Relaxed structures: P-3m1 HfTe2(0001) on P63/mmc Co(0001)

3 cells of HfTe2(0001) on 7 of Co(0001), with [01-10] along [5-4-10]; the film is strained by −5.0% and −5.0% in the plane and +3.7% along its normal. The learned potential PET-MAD placed the film on the substrate, for up to three pairs of terminations. DFT then relaxed up to 6 Å on each side of the interface, with the rest of the substrate held and the rest of the film rigid, and the same atoms of each slab alone.

The interface (42 Co, 6 Hf and 12 Te atoms), relaxed in r2SCAN+rVV10:
60
Lattice="-1.2331 6.4075 0 -4.9325 -4.2717 0 0 0 36" pbc="T T F"
Co -4.933 -2.848 6.52
Co -3.699 -0.712 6.52
Co -1.233 -0.712 6.52
Co -4.933 1.424 6.52
Co -2.466 1.424 6.52
Co -3.699 3.56 6.52
Co -1.233 3.56 6.52
Co -4.933 -1.424 8.521
Co -2.466 -1.424 8.521
Co -3.699 0.712 8.521
Co -1.233 0.712 8.521
Co -4.933 2.848 8.521
Co -2.466 2.848 8.521
Co -1.233 4.984 8.521
Co -4.933 -2.848 10.523
Co -3.699 -0.712 10.523
Co -1.233 -0.712 10.523
Co -4.933 1.424 10.523
Co -2.466 1.424 10.523
Co -3.699 3.56 10.523
Co -1.233 3.56 10.523
Co -4.931 -1.423 12.483
Co -2.466 -1.425 12.481
Co -3.699 0.714 12.485
Co -1.231 0.714 12.481
Co -4.928 2.848 12.485
Co -2.465 2.846 12.485
Co -1.23 4.983 12.482
Co -4.929 -2.848 14.538
Co -3.703 -0.704 14.538
Co -1.236 -0.711 14.528
Co -4.935 1.419 14.55
Co -2.462 1.428 14.549
Co -3.707 3.564 14.549
Co -1.24 3.556 14.538
Co -4.932 -1.423 16.458
Co -2.461 -1.403 16.451
Co -3.704 0.723 16.482
Co -1.217 0.698 16.451
Co -4.92 2.846 16.482
Co -2.473 2.838 16.481
Co -1.253 4.977 16.452
Te -1.206 -0.716 18.871
Te -3.672 2.134 18.87
Te -4.907 -1.429 18.958
Hf -4.495 -3.562 20.775
Hf -3.259 -0.006 20.772
Hf -2.022 3.557 20.776
Te -2.848 -2.142 22.569
Te -5.31 0.706 22.572
Te -1.615 1.421 22.571
Te -4.895 -1.429 25.804
Te -1.195 -0.717 25.804
Te -3.662 2.131 25.804
Hf -4.482 -3.573 27.64
Hf -3.249 -0.013 27.64
Hf -2.016 3.546 27.64
Te -2.841 -2.141 29.473
Te -5.308 0.706 29.473
Te -1.608 1.418 29.473

The strained slab of P-3m1 HfTe2(0001) alone (6 Hf and 12 Te atoms), relaxed in r2SCAN+rVV10:
18
Lattice="-1.2331 6.4075 0 -4.9325 -4.2717 0 0 0 24" pbc="T T F"
Te -4.906 -1.431 6.682
Te -1.206 -0.72 6.682
Te -3.673 2.128 6.682
Hf -4.493 -3.567 8.522
Hf -3.259 -0.008 8.522
Hf -2.026 3.552 8.522
Te -2.848 -2.144 10.355
Te -5.314 0.704 10.355
Te -1.615 1.416 10.355
Te -4.893 -1.429 13.665
Te -1.193 -0.717 13.665
Te -3.659 2.131 13.665
Hf -4.48 -3.573 15.501
Hf -3.247 -0.013 15.501
Hf -2.014 3.546 15.501
Te -2.839 -2.141 17.334
Te -5.305 0.706 17.334
Te -1.606 1.418 17.334
